Relaxed surfaces of Ba3Sc4O9 (P-31c)

Miller indices refer to the conventional cell with roughly a = 5.8 Å, c = 15.9 Å. A slab's termination, or an adsorbate's site, needn't be the most stable one. Unless it was free, the lattice is the bulk crystal's, which may come from another functional.

A (10-12) slab (18 Ba, 54 O and 24 Sc atoms), relaxed in r2SCAN with the first 38 atoms held:
96
Lattice="5.7689 0 0 0 18.8435 0 0 0 28.466" pbc="T T F"
O 0 4.123 12.136
Ba 2.884 4.123 12.136
O 2.972 7.267 12.094
Ba 0 13.545 12.136
O 2.884 13.545 12.136
O 2.797 0.979 12.177
Ba 0 1.439 12.421
O 1.43 16.278 12.752
Sc 2.884 17.814 12.842
Sc 2.884 11.654 12.917
O 4.251 16.197 12.88
O 2.797 9.557 13.526
Ba 0 9.978 13.833
Sc 0 4.248 14.178
O 1.366 5.954 14.195
O 4.339 18.568 14.184
Sc 2.884 1.349 14.329
O 1.442 2.799 14.254
O 4.327 2.799 14.254
O 4.315 5.873 14.324
Sc 2.884 7.51 14.254
O 1.442 12.22 14.254
O 4.327 12.22 14.254
Sc 0 16.931 14.254
O 1.518 18.487 14.313
Ba 2.884 14.463 14.674
O 0.088 14.884 14.981
O 4.403 8.243 15.627
Sc 0 12.787 15.59
Sc 0 6.626 15.666
O 1.454 8.163 15.756
Ba 2.884 4.158 16.086
O 0.088 4.618 16.33
Ba 0 1.474 16.372
O 2.884 1.474 16.372
O 0 10.896 16.372
Ba 2.884 10.896 16.372
O 5.681 17.173 16.413
O 5.317 15.755 7.725
O 3.011 6.667 7.79
O 5.609 3.477 7.982
Ba 2.988 17.03 7.972
Ba 2.911 4.044 8.086
Ba 5.689 6.99 8.125
O 4.038 0.377 8.441
Sc 5.641 1.553 8.7
Sc 5.729 14.21 8.752
O 1.202 0.071 9.082
O 5.744 12.031 9.06
Sc 2.869 6.94 9.708
Ba 2.888 12.401 9.653
O 1.529 14.792 9.831
O 1.354 5.59 9.89
O 1.581 2.586 9.971
Sc 0.026 4.024 10.045
O 4.304 5.473 9.973
O 1.414 8.638 10.032
O 4.353 8.646 9.979
Sc 2.824 0.933 10.074
O 4.397 14.623 10.128
O 4.517 2.275 10.242
Sc 0.002 10.268 10.179
Ba 0.016 17.08 10.328
O 3.071 17.436 10.693
Sc 2.911 15.417 11.3
Sc 2.89 9.203 11.4
O 1.489 10.942 11.448
O 4.314 10.89 11.504
Ba 5.747 6.767 11.882
Ba 2.882 17.678 16.698
O 1.426 13.469 17.04
O 4.332 13.521 16.988
Sc 0.026 15.156 17.043
Sc 0.135 8.957 17.19
O 5.589 7.037 17.745
O 4.271 3.132 18.242
Sc 2.914 14.33 18.308
O 1.5 15.809 18.282
Sc 0.18 4.753 18.366
Sc 2.852 1.474 18.537
O 4.417 15.73 18.456
Sc 5.752 17.497 18.474
O 1.396 0.006 18.607
O 4.397 0.066 18.582
O 1.331 2.957 18.563
O 2.049 5.428 18.722
O 1.515 9.89 18.675
O 4.393 9.961 18.814
Ba 0.018 12.171 18.824
Ba 3.436 7.308 18.953
O 2.888 12.572 19.518
Sc 3.139 3.992 19.636
Sc 2.894 10.64 19.718
O 4.69 5.201 19.95
Ba 5.727 1.748 20.275
O 3.095 2.158 20.502

A (10-10) slab (18 Ba, 54 O and 24 Sc atoms), relaxed in r2SCAN:
96
Lattice="5.7689 0 0 0 15.9761 0 0 0 30.7881" pbc="T T F"
O 2.958 0.274 8.023
Ba 5.761 0.101 8.178
Sc 5.758 12.046 8.313
O 4.278 10.77 8.802
O 1.427 13.455 8.762
O 4.395 13.439 8.904
O 1.39 10.791 8.971
Sc 2.889 14.92 9.441
O 0.055 2.361 9.626
O 5.583 5.364 9.59
Ba 2.944 5.873 9.639
Sc 2.9 9.347 9.647
Sc 2.872 12.124 9.599
Ba 2.873 2.144 9.711
O 1.529 7.988 10.221
O 4.254 7.999 10.27
O 1.455 15.945 10.492
O 4.326 15.931 10.515
Sc 0.025 6.824 10.967
Sc 5.746 3.991 11.079
Ba 0 10.068 11.239
O 2.961 10.58 11.2
Sc 5.767 1.186 11.333
O 2.8 13.27 11.274
Ba 0.013 13.865 11.365
O 1.475 5.334 11.808
O 4.319 2.646 11.994
O 4.359 5.343 12.003
O 1.355 2.663 12.128
Ba 2.896 7.878 12.831
O 0.022 7.972 12.77
Sc 2.878 3.943 12.858
Sc 2.885 11.965 12.953
Ba 2.892 15.799 12.96
O 0.023 15.935 13.012
O 1.365 10.62 13.663
O 4.397 13.314 13.75
O 4.33 10.612 13.794
O 1.467 13.305 13.913
Ba 5.765 5.821 14.372
O 2.782 5.285 14.517
Sc 0.008 9.124 14.495
Ba 0.007 2.079 14.614
O 2.964 2.573 14.617
Sc 0 11.935 14.601
Sc 0.002 14.741 14.671
O 1.446 7.931 15.289
O 4.325 7.924 15.267
O 1.44 15.912 15.521
O 4.33 15.919 15.499
Sc 2.887 6.753 16.117
Sc 2.885 3.947 16.187
Ba 2.891 10.067 16.174
O 0.079 10.561 16.171
Sc 2.892 1.136 16.293
O 5.667 13.273 16.271
Ba 2.881 13.809 16.416
O 4.352 5.317 16.876
O 1.446 2.624 16.995
O 1.513 5.326 17.039
O 4.25 2.632 17.125
Sc 0 3.977 17.835
Ba 0.007 7.811 17.828
O 2.907 7.947 17.776
Sc 5.763 11.931 17.93
Ba 0.011 15.866 17.957
O 2.907 15.96 18.018
O 4.24 10.651 18.66
O 1.434 10.635 18.794
O 1.474 13.331 18.785
O 4.36 13.322 18.98
Ba 2.897 5.877 19.423
Ba 2.885 2.08 19.549
O 5.684 5.282 19.515
Sc 2.883 9.174 19.455
O 0.076 2.592 19.588
Sc 2.862 11.979 19.709
Sc 2.909 14.812 19.821
O 1.442 7.943 20.273
O 4.34 7.957 20.296
O 1.37 0.011 20.518
O 4.413 0 20.567
Sc 0.016 1.359 21.141
Ba 5.758 10.132 21.077
Ba 0.059 13.861 21.149
Sc 5.757 4.136 21.189
O 2.939 10.349 21.162
O 2.698 13.352 21.198
Sc 0.005 6.932 21.347
O 4.275 2.803 21.817
O 1.511 5.451 21.884
O 1.394 2.782 21.986
O 4.312 5.467 22.026
Sc 2.874 4.058 22.475
Ba 2.877 8.089 22.61
O 0.073 8.262 22.765

A (10-12) slab (18 Ba, 54 O and 24 Sc atoms), relaxed in r2SCAN with the first 32 atoms held:
96
Lattice="5.7689 0 0 0 18.8435 0 0 0 28.1769" pbc="T T F"
Ba 2.884 4.158 12.136
Ba 0 1.474 12.421
O 2.884 1.474 12.421
O 0.088 4.618 12.38
O 0 10.896 12.421
Ba 2.884 10.896 12.421
O 5.681 17.173 12.463
Ba 2.884 17.633 12.706
O 4.315 13.629 13.037
Sc 0 15.165 13.127
Sc 0 9.005 13.203
O 1.366 13.548 13.166
O 5.681 6.908 13.812
Ba 2.884 7.328 14.118
O 1.442 0.149 14.539
O 4.327 0.149 14.539
Sc 2.884 1.599 14.463
O 4.251 3.304 14.48
Sc 0 4.86 14.539
O 1.442 9.571 14.539
O 4.327 9.571 14.539
Sc 2.884 14.282 14.539
O 1.454 15.918 14.469
O 1.43 3.224 14.609
O 4.403 15.838 14.598
Sc 0 17.544 14.615
Ba 0 11.814 14.96
O 2.972 12.234 15.266
O 1.518 5.594 15.912
Sc 2.884 10.137 15.875
Sc 2.884 3.977 15.951
O 4.339 5.513 16.041
Ba 5.704 6.717 7.91
O 2.311 13.06 7.885
O 5.67 4.331 8.102
O 3.254 6.977 8.217
O 2.703 0.809 8.265
Ba 0.122 14.316 8.28
Ba 0.013 1.324 8.427
Ba 2.869 4.411 8.43
O 1.049 16.639 8.665
Sc 2.838 11.642 9.049
Sc 2.691 17.72 8.963
O 2.707 9.618 9.449
O 4.002 16.275 9.443
Ba 0.05 9.895 10.003
O 1.299 6.029 10.147
O 4.449 12.267 10.079
O 1.411 2.814 10.218
O 4.263 2.885 10.206
Sc 5.739 4.231 10.17
Sc 2.909 7.552 10.156
Sc 2.909 1.342 10.333
O 4.486 18.802 10.251
Sc 5.675 17.1 10.363
O 4.271 5.848 10.472
O 1.54 12.137 10.454
O 1.623 18.463 10.526
Ba 2.909 14.448 10.747
O 0.186 14.841 10.999
O 4.436 8.292 11.613
Sc 0.027 12.807 11.604
Sc 5.764 6.619 11.702
O 1.442 8.194 11.799
Ba 0 1.553 16.354
Ba 0.056 8.043 16.422
O 2.923 1.918 16.628
O 2.897 8.241 16.688
O 2.779 14.497 16.743
Ba 2.804 17.596 16.73
O 5.666 17.627 16.681
Ba 5.704 14.901 16.994
O 4.319 10.825 17.301
O 1.464 10.866 17.272
Sc 2.896 12.518 17.364
Sc 3.046 6.348 17.559
O 2.767 4.446 17.985
O 1.308 0.44 18.613
Ba 0.336 4.747 18.61
Sc 0.023 11.649 18.6
O 4.345 13.106 18.648
Sc 3.022 1.895 18.735
O 4.924 2.688 18.716
O 4.245 16.168 18.652
Sc 5.661 17.609 18.685
O 1.49 13.071 18.751
Sc 2.794 14.893 18.831
O 1.365 16.205 18.756
O 4.487 7.182 18.907
O 1.58 7.249 19.054
Ba 2.952 9.526 19.082
O 4.379 0.251 19.399
Sc 0.198 1.501 19.833
O 0.039 9.882 19.801
Sc 0.087 7.957 19.951
O 1.738 2.704 20.053

A (10-13) slab (18 Ba, 54 O and 24 Sc atoms), relaxed in r2SCAN with the first 34 atoms held:
96
Lattice="5.7689 0 0 2.8845 21.9061 0 0 0 26.5354" pbc="T T F"
Sc 2.884 13.658 11.348
Sc 5.769 21.168 11.544
O 1.442 0.698 11.75
O 4.327 0.698 11.75
O 2.884 11.651 11.75
Ba 5.769 11.651 11.75
Sc 5.769 2.135 11.956
Sc 2.884 9.645 12.151
O 1.366 3.805 12.302
O 2.797 7.47 12.343
O 4.315 3.701 12.413
Sc 2.884 5.32 12.66
Ba 5.769 7.823 12.725
O 7.199 14.214 12.882
O 4.251 14.11 12.993
O 2.797 17.802 13.004
Sc 2.884 15.704 13.268
Ba 5.769 18.206 13.332
O 1.442 9.942 13.571
O 4.327 9.942 13.571
Ba 2.884 20.895 13.571
O 5.769 20.895 13.571
Ba 2.884 1.678 13.81
Sc 5.769 4.181 13.875
O 5.857 2.082 14.139
O 4.403 5.775 14.15
O 1.454 5.671 14.261
Ba 2.884 12.061 14.418
Sc 5.769 14.564 14.482
O 4.339 16.183 14.73
O 5.857 12.415 14.8
O 7.287 16.079 14.841
Sc 5.769 10.239 14.992
Sc 2.884 17.75 15.187
O 5.283 14.602 7.727
Sc 5.781 3.059 7.907
O 4.312 4.22 8.047
O 1.501 4.19 8.095
Ba 2.999 15.801 8.347
Sc 2.903 5.67 8.351
O 5.723 10.746 8.429
Sc 5.71 12.963 8.549
O 1.44 7.179 8.828
O 4.288 7.23 8.771
Ba 2.879 11.093 9.103
Sc 5.754 8.83 9.158
O 4.003 17.918 9.211
O 5.632 21.042 9.33
O 5.75 2.352 9.696
O 7.277 13.342 9.731
Sc 5.63 19.001 9.702
Ba 2.908 21.321 9.747
O 6.931 17.441 9.767
O 4.368 13.141 9.971
Ba 5.78 5.282 10.132
Ba 2.885 2.601 10.229
Sc 2.874 7.651 10.232
O 2.946 5.486 10.398
O 1.484 9.244 10.528
O 4.308 9.193 10.579
Ba 5.776 15.431 10.734
Sc 2.791 18.063 10.93
O 3.054 15.762 11.091
O 7.255 19.689 11.123
O 4.42 19.491 11.297
O 5.809 8.14 15.305
Ba 2.887 8.219 15.253
O 7.223 19.155 15.349
O 4.41 19.035 15.386
Sc 5.731 20.612 15.603
O 4.141 0.394 15.681
O 4.112 21.879 15.849
O 5.609 4.142 15.959
Sc 5.782 6.223 15.96
O 4.109 10.376 16.227
Sc 0.238 1.705 16.26
Ba 2.924 4.485 16.365
O 7.043 10.523 16.583
O 5.602 14.44 16.603
O 2.121 2.316 16.863
Ba 5.866 17.385 16.911
Sc 6.053 12.477 17.006
Ba 3.132 14.977 17.147
O 2.813 17.451 17.237
Sc 3.285 0.775 17.445
O 1.489 6.62 17.402
O 4.335 6.713 17.428
Ba 2.909 20.305 17.528
O 2.174 12.771 17.555
O 5.925 20.651 17.697
Sc 3.094 11.011 17.791
O 5.077 1.278 17.991
Ba 5.762 9.127 18.143
O 4.896 11.658 18.428
Sc 2.886 7.184 18.549
O 2.83 9.077 18.739
